Relaxed structures: In0.4375Al0.5Ga0.0625As/Al0.25Ga0.75As0.375P0.625 on GaAs(001)

Each layer is strained to the substrate's lattice, and an alloy is one quasirandom cell.

Bulk In0.4375Al0.5Ga0.0625As, strained in its (001) plane (8 Al, 16 As, 1 Ga and 7 In atoms), relaxed in r2SCAN+rVV10:
32
Lattice="7.9917 0 0 0 7.9917 0 0 0 12.0708" pbc="T T T"
Al 4.027 4.023 0.805
Al 7.96 4.028 0.804
Al 4.033 7.954 0.815
In 7.96 7.953 0.805
As 1.996 4.11 2.156
As 5.994 3.998 2.267
As 2.094 7.885 2.289
As 5.9 0 2.4
In 2.011 2.047 3.746
Al 5.982 2.045 3.749
Al 2.01 5.946 3.744
Al 5.98 5.949 3.747
As 7.99 5.905 5.146
As 3.995 5.881 5.163
As 4.107 2.099 5.275
As 7.885 2.089 5.256
Al 4.022 4.028 6.731
Ga 7.954 4.032 6.728
In 4.033 7.954 6.734
In 7.954 7.959 6.741
As 2.004 4.001 8.09
As 5.974 4.11 8.205
As 2.001 0.005 8.304
As 5.991 7.89 8.42
In 2.024 2.065 9.834
In 5.971 2.06 9.832
In 2.022 5.935 9.836
Al 5.975 5.94 9.832
As 7.886 5.877 11.314
As 0.002 2.105 11.431
As 4.109 5.978 11.41
As 3.998 2 11.527

A superlattice of the two layers (19 Al, 35 As, 20 Ga, 9 In and 13 P atoms), relaxed in r2SCAN:
96
Lattice="7.9917 0 0 0 7.9917 0 0 0 34.31" pbc="T T T"
Al 4.018 0.031 0.794
Al 4.014 3.968 0.777
Al 7.971 4.003 0.803
In 7.97 7.982 0.82
As 5.986 3.991 2.239
As 2.002 4.079 2.157
As 2.104 7.914 2.297
As 5.888 0.015 2.379
Al 5.98 2.051 3.742
Al 2.018 5.946 3.718
Al 5.97 5.952 3.717
In 2.011 2.049 3.78
As 7.987 5.908 5.117
As 3.996 5.882 5.15
As 4.118 2.102 5.285
As 7.873 2.091 5.262
Al 4.022 4.034 6.728
Ga 7.95 4.043 6.72
In 4.034 7.949 6.734
In 7.951 7.952 6.736
As 2.001 4.01 8.085
As 5.973 4.118 8.202
As 1.998 0.007 8.305
As 5.991 7.89 8.423
In 2.022 2.074 9.836
In 5.971 2.068 9.83
In 2.022 5.937 9.841
Al 5.976 5.94 9.833
As 7.882 5.866 11.317
As 7.99 2.113 11.438
As 4.113 5.97 11.41
As 3.999 2.009 11.532
Al 4.03 4.027 12.896
Al 7.954 4.03 12.896
In 7.953 7.949 12.865
Al 4.035 7.951 12.874
As 1.994 4.123 14.243
As 2.095 7.867 14.333
As 5.993 4.001 14.375
As 5.896 7.987 14.462
In 2.013 2.027 15.778
Al 5.978 2.024 15.832
Al 2.008 5.963 15.834
Al 5.983 5.967 15.844
As 4.078 2.03 17.341
As 7.91 2.015 17.308
As 0.001 5.971 17.257
As 3.994 5.952 17.269
Ga 7.98 3.999 18.747
Ga 4.005 7.97 18.656
Ga 7.982 7.983 18.667
Ga 4.006 4.01 18.766
As 2.004 0.005 20.061
P 1.998 3.987 20.072
P 5.992 4.001 20.096
As 5.987 7.978 20.083
Al 2.035 2.041 21.449
Ga 1.996 5.947 21.419
Ga 5.996 5.945 21.449
Ga 5.954 2.039 21.453
As 0.002 2.007 22.832
P 3.993 2.012 22.813
As 3.99 5.98 22.839
As 0.006 5.98 22.85
Al 0.002 0.004 24.237
Ga 3.996 0.054 24.188
Ga 3.996 3.942 24.207
Al 0.002 3.988 24.256
P 2.012 0.015 25.539
P 5.981 0.014 25.534
P 2.013 3.978 25.544
P 5.979 3.98 25.539
Ga 2.05 5.989 26.837
Ga 5.941 5.989 26.835
Al 2.004 2.001 26.879
Ga 5.991 2.001 26.881
P 0.004 2.011 28.199
P 3.996 2.003 28.188
P 3.996 5.986 28.195
As 7.991 5.982 28.208
Ga 3.996 0.002 29.488
Ga 0.004 0.055 29.541
Ga 3.997 3.989 29.524
Ga 0.002 3.941 29.603
As 2.02 0.017 30.931
As 5.977 0.019 30.915
P 2.037 3.975 30.897
P 5.959 3.972 30.884
Ga 2.025 5.934 32.249
Ga 5.974 5.933 32.219
Al 2.075 2.056 32.311
Ga 5.922 2.054 32.301
As 0.001 2.098 33.62
As 7.978 5.893 33.597
P 4 2.006 33.733
As 4.019 5.989 33.693
